Relaxed structures from a DFT study of SiF3 adsorbed on Ni-terminated δ-Ni2Si(100) (axes b < a < c)

They can include metastable forms and reference structures, such as a clean host or a free molecule. Learned potentials proposed many of the starting structures, and made any amorphous part.

A slab (F3Ni48Si25), relaxed in rev-vdW-DF2 with the first 32 atoms held:
76
Lattice="10.2355 0 0 -0.551 10.2207 0 0 0 22.5" pbc="T T F"
Ni 0.311 1.679 6
Ni 7.85 4.234 6
Ni 5.154 6.789 6
Ni 2.457 9.344 6
Ni 4.737 0.949 6.646
Ni 2.041 3.504 6.646
Ni 9.58 6.059 6.646
Ni 6.883 8.614 6.646
Si 9.008 0.055 6.872
Si 6.311 2.61 6.872
Si 3.615 5.165 6.872
Si 0.918 7.72 6.872
Si 2.542 1.332 7.232
Si -0.155 3.887 7.232
Si 7.384 6.443 7.232
Si 4.687 8.998 7.232
Ni 8.507 2.226 7.459
Ni 5.81 4.782 7.459
Ni 3.114 7.337 7.459
Ni 0.417 9.892 7.459
Ni 6.777 0.401 8.104
Ni 4.081 2.956 8.104
Ni 1.384 5.511 8.104
Ni 8.923 8.067 8.104
Ni 0.762 2.154 8.508
Ni 8.3 4.709 8.508
Ni 5.604 7.264 8.508
Ni 2.907 9.819 8.508
Ni 9.268 0.329 9.154
Ni 6.571 2.884 9.154
Ni 3.874 5.439 9.154
Ni 1.178 7.994 9.154
Si 2.304 3.775 9.334
Si 9.836 6.336 9.334
Si 5.001 1.216 9.359
Si 7.136 8.892 9.36
Si 8.736 2.468 9.789
Si 6.047 5.018 9.784
Si 3.349 7.585 9.769
Si 0.64 10.141 9.785
Ni 2.778 1.578 9.932
Ni 0.091 4.147 9.912
Ni 7.617 6.692 9.932
Ni 4.918 9.242 9.952
Ni 7.196 0.843 10.542
Ni 4.515 3.377 10.532
Ni 9.321 8.523 10.532
Ni 1.838 5.991 10.585
Ni 0.352 1.744 11.043
Ni 7.914 4.278 11.042
Ni 5.153 6.81 11.03
Ni 2.478 9.344 11.032
Ni 4.692 0.905 11.591
Ni 2.018 3.499 11.566
Ni 9.575 6.037 11.568
Ni 6.841 8.567 11.592
Ni 8.48 2.199 12.221
Si -0.161 3.882 12.247
Ni 5.806 4.735 12.196
Si 3.569 5.103 12.168
Si 0.857 7.671 12.17
Ni 0.371 9.886 12.197
Si 2.517 1.321 12.265
Si 6.237 2.515 12.281
Si 7.373 6.417 12.265
Si 4.653 8.962 12.299
Si 8.366 10.197 12.28
Ni 3.086 7.308 12.38
Ni 6.73 0.351 12.902
Ni 4.038 2.933 12.886
Ni 8.9 8.024 12.886
Ni 1.349 5.474 12.967
Si 2.986 7.206 14.578
F 1.917 6.08 15.136
F 4.349 6.792 15.315
F 2.5 8.546 15.314

A slab (F3Ni48Si25), relaxed in rev-vdW-DF2 with the first 32 atoms held:
76
Lattice="10.2355 0 0 -0.551 10.2207 0 0 0 22.5" pbc="T T F"
Ni 0.311 1.679 6
Ni 7.85 4.234 6
Ni 5.154 6.789 6
Ni 2.457 9.344 6
Ni 4.737 0.949 6.646
Ni 2.041 3.504 6.646
Ni 9.58 6.059 6.646
Ni 6.883 8.614 6.646
Si 9.008 0.055 6.872
Si 6.311 2.61 6.872
Si 3.615 5.165 6.872
Si 0.918 7.72 6.872
Si 2.542 1.332 7.232
Si -0.155 3.887 7.232
Si 7.384 6.443 7.232
Si 4.687 8.998 7.232
Ni 8.507 2.226 7.459
Ni 5.81 4.782 7.459
Ni 3.114 7.337 7.459
Ni 0.417 9.892 7.459
Ni 6.777 0.401 8.104
Ni 4.081 2.956 8.104
Ni 1.384 5.511 8.104
Ni 8.923 8.067 8.104
Ni 0.762 2.154 8.508
Ni 8.3 4.709 8.508
Ni 5.604 7.264 8.508
Ni 2.907 9.819 8.508
Ni 9.268 0.329 9.154
Ni 6.571 2.884 9.154
Ni 3.874 5.439 9.154
Ni 1.178 7.994 9.154
Si 5.003 1.219 9.342
Si 2.295 3.774 9.295
Si 9.836 6.335 9.348
Si 7.143 8.888 9.345
Si 8.729 2.463 9.791
Si 6.035 5.015 9.788
Si 3.336 7.575 9.793
Si 0.639 10.124 9.794
Ni 2.778 1.573 9.897
Ni 0.074 4.131 9.927
Ni 7.615 6.687 9.928
Ni 4.923 9.245 9.925
Ni 7.194 0.845 10.547
Ni 1.782 5.951 10.527
Ni 9.332 8.504 10.54
Ni 4.5 3.372 10.569
Ni 7.889 4.281 11.044
Ni 5.186 6.831 11.044
Ni 2.502 9.387 11.036
Ni 0.337 1.703 11.066
Ni 2.021 3.46 11.496
Ni 4.709 0.933 11.578
Ni 9.572 6.03 11.578
Ni 6.86 8.591 11.574
Si 3.553 5.115 12.116
Si 2.52 1.295 12.207
Ni 8.466 2.208 12.226
Ni 5.787 4.754 12.213
Ni 3.076 7.321 12.229
Ni 0.395 9.833 12.22
Si 6.221 2.532 12.299
Si -0.166 3.865 12.259
Si 7.37 6.425 12.251
Si 0.842 7.612 12.331
Si 4.669 8.983 12.256
Si 8.394 10.209 12.272
Ni 6.74 0.357 12.904
Ni 4.007 2.935 12.946
Ni 1.399 5.403 12.906
Ni 8.877 8.026 12.906
F 3.2 3.485 14.859
Si 1.916 4.562 14.884
F 0.804 3.667 15.622
F 2.41 5.611 15.992

A slab (F3Ni48Si25), relaxed in rev-vdW-DF2 with the first 32 atoms held:
76
Lattice="10.2355 0 0 -0.551 10.2207 0 0 0 22.5" pbc="T T F"
Ni 0.311 1.679 6
Ni 7.85 4.234 6
Ni 5.154 6.789 6
Ni 2.457 9.344 6
Ni 4.737 0.949 6.646
Ni 2.041 3.504 6.646
Ni 9.58 6.059 6.646
Ni 6.883 8.614 6.646
Si 9.008 0.055 6.872
Si 6.311 2.61 6.872
Si 3.615 5.165 6.872
Si 0.918 7.72 6.872
Si 2.542 1.332 7.232
Si -0.155 3.887 7.232
Si 7.384 6.443 7.232
Si 4.687 8.998 7.232
Ni 8.507 2.226 7.459
Ni 5.81 4.782 7.459
Ni 3.114 7.337 7.459
Ni 0.417 9.892 7.459
Ni 6.777 0.401 8.104
Ni 4.081 2.956 8.104
Ni 1.384 5.511 8.104
Ni 8.923 8.067 8.104
Ni 0.762 2.154 8.508
Ni 8.3 4.709 8.508
Ni 5.604 7.264 8.508
Ni 2.907 9.819 8.508
Ni 9.268 0.329 9.154
Ni 6.571 2.884 9.154
Ni 3.874 5.439 9.154
Ni 1.178 7.994 9.154
Si 4.997 1.223 9.345
Si 2.306 3.775 9.342
Si 9.834 6.329 9.296
Si 7.139 8.891 9.347
Si 8.729 2.459 9.794
Si 6.033 5.018 9.791
Si 3.338 7.57 9.788
Si 0.64 10.13 9.793
Ni 2.777 1.579 9.926
Ni 0.081 4.128 9.897
Ni 7.612 6.686 9.926
Ni 4.918 9.242 9.927
Ni 7.186 0.839 10.54
Ni 4.497 3.4 10.547
Ni 9.321 8.506 10.527
Ni 1.803 5.928 10.569
Ni 0.356 1.721 11.036
Ni 5.192 6.836 11.044
Ni 2.49 9.387 11.044
Ni 7.876 4.259 11.066
Ni 9.56 6.016 11.497
Ni 4.715 0.926 11.574
Ni 2.013 3.488 11.578
Ni 6.875 8.586 11.577
Si 0.857 7.67 12.119
Ni 8.484 2.168 12.219
Si -0.177 3.85 12.207
Ni 5.77 4.763 12.226
Ni 3.09 7.309 12.213
Ni 0.38 9.875 12.228
Si 2.523 1.318 12.256
Si 6.247 2.543 12.272
Si 3.525 5.088 12.298
Si 7.371 6.42 12.256
Si 4.674 8.98 12.251
Si 8.381 10.168 12.328
Ni 6.731 0.36 12.906
Ni 4.043 2.913 12.903
Ni 1.311 5.489 12.947
Ni 8.936 7.957 12.905
F 0.504 6.035 14.857
Si 9.43 7.084 14.875
F 8.322 6.147 15.568
F -0.36 8.116 16.017

A slab (F3Ni48Si25), relaxed in rev-vdW-DF2 with the first 32 atoms held:
76
Lattice="10.2355 0 0 -0.551 10.2207 0 0 0 22.5" pbc="T T F"
Ni 0.311 1.679 6
Ni 7.85 4.234 6
Ni 5.154 6.789 6
Ni 2.457 9.344 6
Ni 4.737 0.949 6.646
Ni 2.041 3.504 6.646
Ni 9.58 6.059 6.646
Ni 6.883 8.614 6.646
Si 9.008 0.055 6.872
Si 6.311 2.61 6.872
Si 3.615 5.165 6.872
Si 0.918 7.72 6.872
Si 2.542 1.332 7.232
Si -0.155 3.887 7.232
Si 7.384 6.443 7.232
Si 4.687 8.998 7.232
Ni 8.507 2.226 7.459
Ni 5.81 4.782 7.459
Ni 3.114 7.337 7.459
Ni 0.417 9.892 7.459
Ni 6.777 0.401 8.104
Ni 4.081 2.956 8.104
Ni 1.384 5.511 8.104
Ni 8.923 8.067 8.104
Ni 0.762 2.154 8.508
Ni 8.3 4.709 8.508
Ni 5.604 7.264 8.508
Ni 2.907 9.819 8.508
Ni 9.268 0.329 9.154
Ni 6.571 2.884 9.154
Ni 3.874 5.439 9.154
Ni 1.178 7.994 9.154
Si 4.994 1.226 9.334
Si 7.146 8.885 9.333
Si 2.293 3.781 9.359
Si 9.843 6.326 9.359
Si 8.742 2.475 9.768
Si 6.034 5.03 9.785
Si 3.343 7.578 9.789
Si 0.654 10.129 9.784
Ni 2.775 1.581 9.932
Ni 7.62 6.689 9.932
Ni 4.933 9.257 9.911
Ni 0.076 4.131 9.952
Ni 4.478 3.413 10.533
Ni 1.803 5.954 10.542
Ni 9.358 8.488 10.532
Ni 7.231 0.881 10.583
Ni 0.311 1.7 11.031
Ni 7.871 4.235 11.031
Ni 5.194 6.854 11.043
Ni 2.521 9.389 11.043
Ni 4.733 0.927 11.567
Ni 1.999 3.457 11.592
Ni 9.535 6.015 11.592
Ni 6.861 8.608 11.566
Si 6.251 2.561 12.172
Ni 5.764 4.775 12.197
Ni 3.088 7.31 12.221
Si 4.683 8.993 12.248
Ni 0.413 9.846 12.196
Si 8.412 10.213 12.168
Si 2.531 1.308 12.265
Si -0.189 3.851 12.3
Si 3.524 5.087 12.279
Si 7.36 6.431 12.265
Si 0.844 7.625 12.28
Ni 8.479 2.197 12.379
Ni 4.059 2.914 12.886
Ni 1.337 5.462 12.903
Ni 8.881 8.043 12.886
Ni 6.744 0.365 12.965
Si 8.388 2.085 14.578
F 7.318 0.96 15.139
F 9.753 1.661 15.306
F 7.908 3.423 15.321

A slab (F3Ni48Si25), relaxed in rev-vdW-DF2 with the first 32 atoms held:
76
Lattice="10.2355 0 0 -0.551 10.2207 0 0 0 22.5" pbc="T T F"
Ni 0.311 1.679 6
Ni 7.85 4.234 6
Ni 5.154 6.789 6
Ni 2.457 9.344 6
Ni 4.737 0.949 6.646
Ni 2.041 3.504 6.646
Ni 9.58 6.059 6.646
Ni 6.883 8.614 6.646
Si 9.008 0.055 6.872
Si 6.311 2.61 6.872
Si 3.615 5.165 6.872
Si 0.918 7.72 6.872
Si 2.542 1.332 7.232
Si -0.155 3.887 7.232
Si 7.384 6.443 7.232
Si 4.687 8.998 7.232
Ni 8.507 2.226 7.459
Ni 5.81 4.782 7.459
Ni 3.114 7.337 7.459
Ni 0.417 9.892 7.459
Ni 6.777 0.401 8.104
Ni 4.081 2.956 8.104
Ni 1.384 5.511 8.104
Ni 8.923 8.067 8.104
Ni 0.762 2.154 8.508
Ni 8.3 4.709 8.508
Ni 5.604 7.264 8.508
Ni 2.907 9.819 8.508
Ni 9.268 0.329 9.154
Ni 6.571 2.884 9.154
Ni 3.874 5.439 9.154
Ni 1.178 7.994 9.154
Si 2.304 3.775 9.334
Si 9.836 6.336 9.334
Si 5.001 1.216 9.359
Si 7.136 8.892 9.359
Si 8.736 2.468 9.789
Si 6.047 5.018 9.785
Si 3.349 7.585 9.768
Si 0.641 10.141 9.785
Ni 2.778 1.578 9.932
Ni 0.091 4.147 9.911
Ni 7.617 6.692 9.932
Ni 4.919 9.242 9.953
Ni 7.197 0.844 10.542
Ni 4.515 3.378 10.532
Ni 9.32 8.523 10.532
Ni 1.838 5.991 10.583
Ni 0.352 1.744 11.043
Ni 7.914 4.279 11.043
Ni 5.153 6.81 11.031
Ni 2.478 9.345 11.031
Ni 4.693 0.905 11.592
Ni 2.019 3.498 11.567
Ni 9.575 6.037 11.567
Ni 6.842 8.568 11.591
Ni 8.481 2.2 12.221
Si -0.159 3.883 12.248
Ni 5.807 4.735 12.196
Si 3.57 5.103 12.171
Si 0.858 7.671 12.17
Ni 0.371 9.885 12.197
Si 2.517 1.32 12.265
Si 6.237 2.515 12.28
Si 7.373 6.418 12.265
Si 4.654 8.961 12.3
Si 8.367 10.197 12.279
Ni 3.086 7.308 12.38
Ni 6.731 0.351 12.903
Ni 4.039 2.932 12.886
Ni 8.901 8.024 12.886
Ni 1.35 5.476 12.965
Si 2.986 7.204 14.578
F 1.925 6.073 15.14
F 4.352 6.796 15.313
F 2.491 8.542 15.312
